Relaxed structures: Fm-3m CaSe(100) on Fd-3m ZnGa2O4(100)

2 cells of CaSe(100) on 1 of ZnGa2O4(100), with [010] along [011]; the film is strained by −0.6% and −0.6% in the plane and +0.4% along its normal. The learned potential PET-MAD placed the film on the substrate, for up to three pairs of terminations. DFT then relaxed up to 6 Å on each side of the interface, with the rest of the substrate held and the rest of the film rigid, and the same atoms of each slab alone.

The interface (14 Ca, 18 Ga, 36 O, 14 Se and 9 Zn atoms), relaxed in r2SCAN+rVV10:
91
Lattice="5.8848 0 0 0 5.8848 0 0 0 53.76" pbc="T T F"
O 1.332 3.342 7.368
Ga 5.814 4.226 7.84
O 4.409 5.254 7.757
Zn 2.412 2.984 8.836
Ga 4.343 5.882 9.557
O 5.83 1.241 9.686
O 2.846 1.336 9.774
O 0.041 4.487 9.773
O 2.821 4.586 9.912
Ga 1.335 0.024 10.002
Zn 5.871 2.815 10.839
O 4.246 0.009 11.718
O 1.597 0.03 11.88
Ga 2.969 1.47 11.87
Ga 2.954 4.426 11.87
O 1.618 2.926 11.954
O 4.271 2.94 11.954
Zn 5.804 0 12.914
O 2.942 1.605 13.849
O 2.942 4.279 13.849
Ga 1.471 2.942 13.944
Ga 4.414 2.942 13.944
O 0 1.605 14.039
O 0 4.279 14.039
Zn 2.942 0 14.984
O 1.337 2.942 15.93
O 4.548 2.942 15.93
Ga 0 1.471 16.025
Ga 0 4.414 16.025
O 1.337 0 16.12
O 4.548 0 16.12
Zn 2.942 2.942 17.065
O 0 1.337 18.01
O 0 4.548 18.01
Ga 1.471 0 18.105
Ga 4.414 0 18.105
O 2.942 1.337 18.2
O 2.942 4.548 18.2
Zn 0 2.942 19.146
O 1.605 0 20.091
O 4.279 0 20.091
Ga 2.942 1.471 20.186
Ga 2.942 4.414 20.186
O 1.605 2.942 20.281
O 4.279 2.942 20.281
Zn 5.883 5.819 21.216
O 2.95 1.613 22.178
O 2.942 4.276 22.181
O 5.876 1.603 22.256
Ga 1.466 2.953 22.256
Ga 4.418 2.965 22.252
O 0.004 4.25 22.398
Zn 3.003 5.872 23.329
Ga 5.852 1.346 24.139
O 1.3 2.84 24.226
O 4.559 2.864 24.299
O 4.631 5.844 24.371
O 1.36 0.035 24.465
Ga 5.85 4.372 24.507
Zn 2.91 2.465 25.224
O 0.438 4.383 26.342
Ga 1.602 5.776 26.434
O 2.878 1.146 26.519
Se 3.062 4.214 28.419
Se 0.262 1.107 28.488
Ca 0.089 4.02 28.49
Ca 3.251 1.286 28.653
Ca 0.219 1.153 31.495
Se 3.156 1.205 31.549
Se 0.167 4.097 31.49
Ca 3.107 4.152 31.47
Se 0.19 1.181 34.46
Ca 3.132 1.181 34.46
Ca 0.19 4.123 34.46
Se 3.132 4.123 34.46
Ca 0.19 1.181 37.433
Se 3.132 1.181 37.433
Se 0.19 4.123 37.433
Ca 3.132 4.123 37.433
Se 0.19 1.181 40.406
Ca 3.132 1.181 40.406
Ca 0.19 4.123 40.406
Se 3.132 4.123 40.406
Ca 0.196 1.185 43.388
Se 3.134 1.183 43.351
Se 0.191 4.125 43.351
Ca 3.138 4.127 43.388
Ca 3.135 1.184 46.251
Ca 0.193 4.126 46.251
Se 0.192 1.184 46.368
Se 3.135 4.127 46.368

The strained slab of Fm-3m CaSe(100) alone (14 Ca and 14 Se atoms), relaxed in r2SCAN+rVV10:
28
Lattice="5.8848 0 0 0 5.8848 0 0 0 32" pbc="T T F"
Se 0.167 1.205 7.068
Se 3.108 4.148 7.069
Ca 3.108 1.203 7.183
Ca 0.168 4.146 7.183
Ca 0.166 1.204 10.04
Ca 3.109 4.146 10.041
Se 3.109 1.205 10.082
Se 0.167 4.147 10.083
Se 0.167 1.203 13.024
Ca 3.109 1.203 13.024
Ca 0.167 4.146 13.024
Se 3.109 4.146 13.024
Ca 0.167 1.203 15.997
Se 3.109 1.203 15.997
Se 0.167 4.146 15.997
Ca 3.109 4.146 15.997
Se 0.167 1.203 18.97
Ca 3.109 1.203 18.97
Ca 0.167 4.146 18.97
Se 3.109 4.146 18.97
Se 3.111 1.206 21.915
Se 0.168 4.148 21.915
Ca 0.173 1.207 21.953
Ca 3.115 4.15 21.953
Ca 3.112 1.206 24.815
Ca 0.17 4.149 24.815
Se 0.169 1.207 24.932
Se 3.112 4.149 24.932

The interface (14 Ca, 18 Ga, 36 O, 14 Se and 9 Zn atoms), relaxed in r2SCAN+rVV10:
91
Lattice="5.8848 0 0 0 5.8848 0 0 0 53.76" pbc="T T F"
O 1.43 2.676 7.449
O 4.224 3.878 7.469
Ga 5.842 3.439 7.812
Zn 2.922 2.997 8.505
O 5.827 1.24 9.607
O 0.058 4.543 9.558
O 2.95 1.308 9.731
Ga 1.42 0.058 9.81
O 2.896 4.616 9.813
Ga 4.431 5.833 9.755
Zn 0.006 2.873 10.736
O 1.605 0.027 11.743
O 4.273 5.873 11.715
Ga 2.963 1.48 11.768
Ga 2.927 4.418 11.786
O 1.61 2.937 11.865
O 4.279 2.945 11.862
Zn 5.872 0.001 12.851
O 2.942 1.605 13.763
O 2.942 4.279 13.763
Ga 1.471 2.942 13.858
Ga 4.414 2.942 13.858
O 0 1.605 13.953
O 0 4.279 13.953
Zn 2.942 0 14.898
O 1.337 2.942 15.843
O 4.548 2.942 15.843
Ga 0 1.471 15.938
Ga 0 4.414 15.938
O 1.337 0 16.033
O 4.548 0 16.033
Zn 2.942 2.942 16.979
O 0 1.337 17.924
O 0 4.548 17.924
Ga 1.471 0 18.019
Ga 4.414 0 18.019
O 2.942 1.337 18.114
O 2.942 4.548 18.114
Zn 0 2.942 19.059
O 1.605 0 20.005
O 4.279 0 20.005
Ga 2.942 1.471 20.099
Ga 2.942 4.414 20.099
O 1.605 2.942 20.194
O 4.279 2.942 20.194
Zn 5.882 0.063 21.127
O 2.935 1.601 22.103
O 2.957 4.279 22.086
Ga 4.4 2.901 22.187
Ga 1.459 2.962 22.155
O 5.825 4.288 22.174
O 0.011 1.638 22.293
Zn 3.053 5.875 23.253
O 1.294 3.086 24.08
Ga 5.783 4.524 24.061
O 4.673 0.116 24.349
O 4.55 2.978 24.277
O 1.347 5.803 24.325
Ga 0.069 1.544 24.382
Zn 2.791 3.029 25.377
O 1.115 1.686 26.157
Ga 1.781 5.859 26.187
O 3.095 4.661 26.311
Se 3.617 1.868 28.3
Ca 0.639 2.032 28.334
Se 0.648 4.955 28.293
Ca 3.672 4.795 28.413
Ca 3.619 1.942 31.281
Se 0.68 1.988 31.312
Ca 0.693 4.933 31.34
Se 3.631 4.886 31.345
Ca 0.678 1.965 34.277
Se 3.62 1.965 34.277
Se 0.678 4.907 34.277
Ca 3.62 4.907 34.277
Se 0.678 1.965 37.25
Ca 3.62 1.965 37.25
Ca 0.678 4.907 37.25
Se 3.62 4.907 37.25
Ca 0.678 1.965 40.223
Se 3.62 1.965 40.223
Se 0.678 4.907 40.223
Ca 3.62 4.907 40.223
Se 0.68 1.967 43.167
Ca 3.626 1.969 43.205
Ca 0.684 4.911 43.205
Se 3.622 4.909 43.167
Ca 0.681 1.968 46.068
Ca 3.623 4.91 46.068
Se 3.623 1.968 46.185
Se 0.681 4.911 46.185
